Relaxed surfaces of Y3Ni8Ge8 (C2/m)

Miller indices refer to the conventional cell with roughly a = 5.7 Å, b = 5.8 Å, c = 17.5 Å, beta = 96.9°. A slab's termination, or an adsorbate's site, needn't be the most stable one. Unless it was free, the lattice is the bulk crystal's, which may come from another functional.

A (001) slab (16 Ge, 16 Ni and 6 Y atoms), relaxed in r2SCAN:
38
Lattice="4.0689 0 0 0.0289 8.1377 0 0 0 32.4213" pbc="T T F"
Ge 2.459 1.621 8.049
Ge 1.62 5.691 8.048
Ni 0.428 2.038 9.027
Ni 2.395 3.731 9.001
Ni 3.651 6.107 9.023
Ni 1.695 7.802 8.996
Ge 3.754 0.044 10.016
Ge 0.309 4.114 10.019
Y 2.021 2.006 11.461
Y 2.055 6.075 11.459
Ge 0.052 4.043 12.606
Ge 4.039 8.111 12.604
Ni 1.968 0.01 13.776
Ni 4.048 2.004 13.77
Ni 2.096 4.08 13.778
Ni 4.089 6.075 13.772
Ge 2.017 2.041 14.942
Ge 2.052 6.11 14.943
Y 4.07 4.067 16.2
Y 4.084 8.136 16.2
Ge 2.018 2.024 17.456
Ge 2.053 6.093 17.457
Ni 4.05 2.059 18.628
Ni 1.974 4.054 18.622
Ni 0.022 6.129 18.629
Ni 2.102 8.124 18.623
Ge 0.031 0.023 19.796
Ge 4.018 4.091 19.794
Y 2.016 2.059 20.941
Y 2.049 6.128 20.938
Ge 3.761 4.02 22.381
Ge 0.316 8.09 22.383
Ni 2.376 0.332 23.404
Ni 0.419 2.027 23.376
Ni 1.675 4.403 23.399
Ni 3.642 6.096 23.372
Ge 2.45 2.442 24.351
Ge 1.611 6.513 24.35
